Relaxed crystal structures

Ba3UO6 (P21/c), relaxed in r2SCAN:
{"group": "P2_1/n", "cell": {"a": 6.322, "b": 6.501, "c": 9.019, "beta": 89.84}, "sites": [["U", "2a", 0, 0, 0], ["Ba", "2d", 0, 0, 0.5], ["Ba", "4e", 0.512, 0.9582, 0.246], ["O", "4e", 0.1068, 0.0537, 0.2168], ["O", "4e", 0.1718, 0.2609, -0.0704], ["O", "4e", 0.267, -0.1752, -0.0457]]}

Pb2UO5 (C2/c), relaxed in r2SCAN:
{"group": "I2/a", "cell": {"a": 8.442, "b": 5.912, "c": 11.449, "beta": 110.54}, "sites": [["U", "4a", 0, 0, 0], ["O", "4e", 0.25, 0.0633, 0], ["O", "8f", 0.0474, 0.2375, 0.1448], ["O", "8f", 0.0882, -0.2277, 0.14], ["Pb", "8f", 0.3424, 0.4902, 0.1727]]}

Pb2UO5 (C2/c), relaxed in r2SCAN:
{"group": "I2/a", "cell": {"a": 8.123, "b": 5.791, "c": 12.124, "beta": 106.23}, "sites": [["U", "4a", 0, 0, 0], ["O", "4e", 0.25, 0.1271, 0], ["O", "8f", -0.016, 0.2542, 0.1082], ["O", "8f", 0.1109, -0.2043, 0.1462], ["Pb", "8f", 0.3152, 0.5008, 0.1778]]}
